Relaxed surfaces of BiAgO2 (P21/m)

Miller indices refer to the conventional cell with roughly a = 6.5 Å, b = 3.6 Å, c = 6.5 Å, beta = 116.0°. A slab's termination, or an adsorbate's site, needn't be the most stable one. Unless it was free, the lattice is the bulk crystal's, which may come from another functional.

A (001) slab (6 Ag, 6 Bi and 12 O atoms), relaxed in r2SCAN:
24
Lattice="3.5367 0 0 0 6.6073 0 0 0 30.4089" pbc="T T F"
O 0.884 1.768 7.274
Bi 2.652 0.446 7.54
Ag 0.884 3.703 7.968
O 0.884 5.682 8.589
O 2.652 0.983 9.581
Ag 2.652 2.977 10.154
Bi 0.884 6.243 10.666
O 2.652 4.896 10.929
O 0.884 5.409 13.359
Bi 2.652 4.053 13.628
Ag 0.884 0.727 14.116
O 0.884 2.705 14.721
O 2.652 4.647 15.688
Ag 2.652 0.017 16.293
Bi 0.884 3.299 16.781
O 2.652 1.943 17.05
O 0.884 2.456 19.479
Bi 2.652 1.109 19.743
Ag 0.884 4.375 20.255
O 0.884 6.369 20.828
O 2.652 1.67 21.82
Ag 2.652 3.649 22.44
Bi 0.884 0.298 22.869
O 2.652 5.584 23.135
